Relaxed structures: F-43m ZnTe(100) on Fm-3m PrN(100)

4 cells of ZnTe(100) on 5 of PrN(100), with [01-1] along [01-3]; the film is strained by −4.4% and −4.4% in the plane and +4.8% along its normal. The learned potential PET-MAD placed the film on the substrate, for up to three pairs of terminations. DFT then relaxed up to 6 Å on each side of the interface, with the rest of the substrate held and the rest of the film rigid, and the same atoms of each slab alone.

The interface (45 N, 45 Pr, 24 Te and 24 Zn atoms), relaxed in r2SCAN+rVV10:
138
Lattice="3.6786 7.3572 0 -7.3572 3.6786 0 0 0 53.76" pbc="T T F"
Pr 0.002 0.002 6.861
Pr -3.677 3.68 6.861
Pr 0.002 3.68 6.861
Pr -3.677 7.359 6.861
Pr 0.002 7.359 6.861
N -1.843 1.831 6.97
N -5.522 5.51 6.97
N -1.843 5.51 6.97
N 1.835 5.51 6.97
N -1.843 9.188 6.97
N -0.002 0.002 9.336
N -3.681 3.681 9.336
N -0.002 3.681 9.336
N -3.681 7.36 9.336
N -0.002 7.36 9.336
Pr -1.838 1.839 9.427
Pr -5.516 5.518 9.427
Pr -1.838 5.518 9.427
Pr 1.841 5.518 9.427
Pr -1.838 9.196 9.427
Pr 0 0 12.059
N -1.839 1.839 12.059
Pr -3.679 3.679 12.059
Pr 0 3.679 12.059
N -5.518 5.518 12.059
N -1.839 5.518 12.059
N 1.839 5.518 12.059
Pr -3.679 7.357 12.059
Pr 0 7.357 12.059
N -1.839 9.197 12.059
N 0 0 14.66
Pr -1.839 1.839 14.66
N -3.679 3.679 14.66
N 0 3.679 14.66
Pr -5.518 5.518 14.66
Pr -1.839 5.518 14.66
Pr 1.839 5.518 14.66
N -3.679 7.357 14.66
N 0 7.357 14.66
Pr -1.839 9.197 14.66
Pr 0 0 17.262
N -1.839 1.839 17.262
Pr -3.679 3.679 17.262
Pr 0 3.679 17.262
N -5.518 5.518 17.262
N -1.839 5.518 17.262
N 1.839 5.518 17.262
Pr -3.679 7.357 17.262
Pr 0 7.357 17.262
N -1.839 9.197 17.262
N 0 0 19.863
Pr -1.839 1.839 19.863
N -3.679 3.679 19.863
N 0 3.679 19.863
Pr -5.518 5.518 19.863
Pr -1.839 5.518 19.863
Pr 1.839 5.518 19.863
N -3.679 7.357 19.863
N 0 7.357 19.863
Pr -1.839 9.197 19.863
Pr 0 0 22.464
N -1.839 1.839 22.464
Pr -3.679 3.679 22.464
Pr 0 3.679 22.464
N -5.518 5.518 22.464
N -1.839 5.518 22.464
N 1.839 5.518 22.464
Pr -3.679 7.357 22.464
Pr 0 7.357 22.464
N -1.839 9.197 22.464
Pr -1.852 1.875 25.046
Pr -5.503 5.483 25.05
N -0.032 3.704 25.116
Pr -1.83 5.534 25.108
Pr 1.841 5.518 25.052
N -3.643 7.373 25.117
N -0.046 7.354 25.104
Pr -1.851 9.185 25.113
N -3.656 11.019 25.124
N -3.678 3.682 25.163
N -1.825 1.772 27.415
N 1.82 5.537 27.448
N -5.556 5.619 27.407
Pr -0.081 0.073 27.628
Pr 0.075 3.607 27.618
Pr 0.096 7.362 27.649
Pr -3.667 3.673 27.71
N -1.901 5.539 27.708
Pr -3.786 7.359 27.667
N -1.799 9.219 27.709
Zn -1.61 5.382 29.64
Zn -2.05 9.398 29.658
Te -1.867 2.994 30.71
Te -5.472 4.508 30.667
Te -0.03 6.991 30.896
Te -3.955 8.106 30.868
Zn 0.036 1.957 32.257
Zn -3.692 3.772 32.429
Zn 1.736 5.731 32.428
Zn -2.022 7.524 32.529
Te 0.85 3.811 33.961
Te -2.844 5.618 34.049
Te 2.726 7.562 33.972
Te -0.991 9.346 34.049
Zn -0.985 4.746 35.604
Zn -4.664 6.586 35.604
Zn 0.854 8.425 35.604
Zn -2.825 10.264 35.604
Te -1.905 2.907 37.199
Te -5.584 4.746 37.199
Te -0.066 6.586 37.199
Te -3.744 8.425 37.199
Zn -0.066 1.987 38.793
Zn -3.744 3.827 38.793
Zn 1.774 5.666 38.793
Zn -1.905 7.505 38.793
Te 0.854 3.827 40.388
Te -2.825 5.666 40.388
Te 2.693 7.505 40.388
Te -0.985 9.345 40.388
Zn -0.985 4.746 41.983
Zn -4.664 6.586 41.983
Zn 0.854 8.425 41.983
Zn -2.825 10.264 41.983
Te -1.916 2.894 43.579
Te -5.579 4.762 43.578
Te -0.061 6.601 43.578
Te -3.755 8.412 43.579
Zn -0.07 1.986 45.189
Zn -3.748 3.825 45.19
Zn 1.77 5.664 45.19
Zn -1.909 7.504 45.189
Te 0.533 3.984 46.842
Te -2.526 5.514 46.846
Te 2.992 7.354 46.846
Te -1.307 9.502 46.842
Zn -4.675 6.591 46.899
Zn 0.843 8.43 46.899

The strained slab of F-43m ZnTe(100) alone (24 Te and 24 Zn atoms), relaxed in r2SCAN+rVV10:
48
Lattice="3.6786 7.3572 0 -7.3572 3.6786 0 0 0 30.24" pbc="T T F"
Zn -1.005 4.779 6.989
Zn -2.844 10.297 6.988
Te -2.086 2.615 7.07
Te -5.441 5.102 7.07
Te 0.078 6.941 7.07
Te -3.924 8.133 7.069
Zn -0.085 2.017 8.721
Zn -3.765 3.856 8.721
Zn 1.754 5.696 8.721
Zn -1.924 7.535 8.721
Te 0.817 3.865 10.336
Te -2.83 5.689 10.336
Te 2.688 7.528 10.336
Te -1.023 9.383 10.336
Zn -1.008 4.775 11.93
Zn -4.687 6.614 11.93
Zn 0.831 8.454 11.93
Zn -2.847 10.293 11.93
Te -1.928 2.936 13.525
Te -5.606 4.775 13.525
Te -0.088 6.614 13.525
Te -3.767 8.454 13.525
Zn -0.088 2.016 15.12
Zn -3.767 3.855 15.12
Zn 1.751 5.695 15.12
Zn -1.928 7.534 15.12
Te 0.831 3.855 16.715
Te -2.847 5.695 16.715
Te 2.671 7.534 16.715
Te -1.008 9.373 16.715
Zn -1.008 4.775 18.309
Zn -4.687 6.614 18.309
Zn 0.831 8.454 18.309
Zn -2.847 10.293 18.309
Te -1.939 2.922 19.905
Te -5.601 4.79 19.904
Te -0.083 6.63 19.904
Te -3.778 8.44 19.905
Zn -0.093 2.014 21.515
Zn -3.771 3.853 21.516
Zn 1.747 5.693 21.516
Zn -1.932 7.532 21.515
Te 0.51 4.013 23.168
Te -2.548 5.543 23.173
Zn -4.698 6.619 23.225
Te 2.969 7.382 23.173
Zn 0.82 8.459 23.225
Te -1.33 9.531 23.168

The interface (45 N, 45 Pr, 24 Te and 24 Zn atoms), relaxed in r2SCAN+rVV10:
138
Lattice="3.6786 7.3572 0 -7.3572 3.6786 0 0 0 57.6" pbc="T T F"
Pr 0.002 0.002 7.112
Pr -3.677 3.68 7.112
Pr 0.002 3.68 7.112
Pr -3.677 7.359 7.112
Pr 0.002 7.359 7.112
N -1.843 1.831 7.221
N -5.522 5.51 7.221
N -1.843 5.51 7.221
N 1.835 5.51 7.221
N -1.843 9.188 7.221
N -0.002 0.002 9.587
N -3.681 3.681 9.587
N -0.002 3.681 9.587
N -3.681 7.36 9.587
N -0.002 7.36 9.587
Pr -1.838 1.839 9.678
Pr -5.516 5.518 9.678
Pr -1.838 5.518 9.678
Pr 1.841 5.518 9.678
Pr -1.838 9.196 9.678
Pr 0 0 12.311
N -1.839 1.839 12.311
Pr -3.679 3.679 12.311
Pr 0 3.679 12.311
N -5.518 5.518 12.311
N -1.839 5.518 12.311
N 1.839 5.518 12.311
Pr -3.679 7.357 12.311
Pr 0 7.357 12.311
N -1.839 9.197 12.311
N 0 0 14.912
Pr -1.839 1.839 14.912
N -3.679 3.679 14.912
N 0 3.679 14.912
Pr -5.518 5.518 14.912
Pr -1.839 5.518 14.912
Pr 1.839 5.518 14.912
N -3.679 7.357 14.912
N 0 7.357 14.912
Pr -1.839 9.197 14.912
Pr 0 0 17.513
N -1.839 1.839 17.513
Pr -3.679 3.679 17.513
Pr 0 3.679 17.513
N -5.518 5.518 17.513
N -1.839 5.518 17.513
N 1.839 5.518 17.513
Pr -3.679 7.357 17.513
Pr 0 7.357 17.513
N -1.839 9.197 17.513
N 0 0 20.114
Pr -1.839 1.839 20.114
N -3.679 3.679 20.114
N 0 3.679 20.114
Pr -5.518 5.518 20.114
Pr -1.839 5.518 20.114
Pr 1.839 5.518 20.114
N -3.679 7.357 20.114
N 0 7.357 20.114
Pr -1.839 9.197 20.114
Pr 0 0 22.715
N -1.839 1.839 22.715
Pr -3.679 3.679 22.715
Pr 0 3.679 22.715
N -5.518 5.518 22.715
N -1.839 5.518 22.715
N 1.839 5.518 22.715
Pr -3.679 7.357 22.715
Pr 0 7.357 22.715
N -1.839 9.197 22.715
Pr -1.837 1.851 25.322
N 0.005 3.681 25.345
Pr -5.529 5.51 25.327
Pr -1.831 5.527 25.32
Pr 1.858 5.513 25.323
N -7.344 3.676 25.396
N -3.685 3.663 25.381
N -3.67 7.372 25.388
N -0.014 7.358 25.381
Pr -1.839 9.197 25.352
N -1.871 1.792 27.72
N -5.486 5.513 27.741
N -1.858 5.466 27.741
N 1.801 5.516 27.755
N -1.872 9.224 27.806
Pr -0.032 0.082 27.923
Pr -3.622 3.705 27.888
Pr 0.008 3.722 27.884
Pr -3.733 7.295 27.896
Pr 0.068 7.303 27.876
Te -1.805 8.989 30.016
Te -0.287 2.255 30.852
Zn -2.975 8.932 32.539
Zn -0.903 7.762 32.594
Zn -1.522 3.331 32.767
Zn -6.014 5.764 32.762
Te -0.98 5.5 34.027
Te -4.62 7.456 34.06
Te -2.88 1.695 34.178
Te -6.488 3.65 34.155
Zn -0.981 0.863 35.739
Zn -4.655 2.74 35.746
Zn 0.844 4.588 35.696
Zn -2.839 6.379 35.681
Te -0.068 2.724 37.311
Te -3.746 4.563 37.311
Te 1.772 6.402 37.311
Te -1.907 8.242 37.311
Zn -1.907 3.644 38.906
Zn -5.586 5.483 38.906
Zn -0.068 7.322 38.906
Zn -3.746 9.162 38.906
Te -2.827 1.804 40.501
Te -6.505 3.644 40.501
Te -0.987 5.483 40.501
Te -4.666 7.322 40.501
Zn -0.987 0.885 42.096
Zn -4.666 2.724 42.096
Zn 0.852 4.563 42.096
Zn -2.827 6.402 42.096
Te -0.068 2.724 43.691
Te -3.746 4.563 43.691
Te 1.772 6.402 43.691
Te -1.907 8.242 43.691
Zn -1.89 3.63 45.282
Zn -5.604 5.491 45.283
Zn -0.086 7.33 45.283
Zn -3.73 9.148 45.282
Te -2.831 1.805 46.895
Te -6.512 3.641 46.891
Te -0.994 5.48 46.891
Te -4.67 7.323 46.895
Zn -4.436 3.195 48.396
Zn 1.082 5.035 48.396
Zn -3.066 5.927 48.394
Zn 2.452 7.766 48.394
Te -3.767 4.569 50.352
Te 1.751 6.408 50.352

The strained slab of F-43m ZnTe(100) alone (24 Te and 24 Zn atoms), relaxed in r2SCAN+rVV10:
48
Lattice="3.6786 7.3572 0 -7.3572 3.6786 0 0 0 33.6" pbc="T T F"
Te -0.069 2.684 6.93
Te -1.872 8.274 6.929
Zn -1.405 3.401 8.895
Zn -6.051 5.729 8.896
Zn -0.529 7.575 8.896
Zn -3.236 8.934 8.895
Te -2.807 1.809 10.416
Te -6.483 3.651 10.416
Te -0.967 5.487 10.402
Te -4.645 7.331 10.402
Zn -0.977 0.87 12.019
Zn -4.638 2.744 12.021
Zn 0.88 4.584 12.013
Zn -2.817 6.387 12.013
Te -0.051 2.728 13.608
Te -3.729 4.567 13.608
Te 1.789 6.406 13.608
Te -1.89 8.246 13.608
Zn -1.89 3.647 15.203
Zn -5.569 5.487 15.203
Zn -0.051 7.326 15.203
Zn -3.729 9.165 15.203
Te -2.81 1.808 16.798
Te -6.488 3.647 16.798
Te -0.97 5.487 16.798
Te -4.649 7.326 16.798
Zn -0.97 0.888 18.393
Zn -4.649 2.728 18.393
Zn 0.869 4.567 18.393
Zn -2.81 6.406 18.393
Te -0.051 2.728 19.988
Te -3.729 4.567 19.988
Te 1.789 6.406 19.988
Te -1.89 8.246 19.988
Zn -1.873 3.634 21.579
Zn -5.587 5.495 21.58
Zn -0.069 7.334 21.58
Zn -3.713 9.152 21.579
Te -2.814 1.808 23.192
Te -6.495 3.645 23.188
Te -0.977 5.484 23.188
Te -4.653 7.326 23.192
Zn -4.419 3.199 24.693
Zn 1.099 5.038 24.693
Zn -3.049 5.931 24.69
Zn 2.469 7.77 24.69
Te -3.75 4.573 26.648
Te 1.768 6.412 26.648
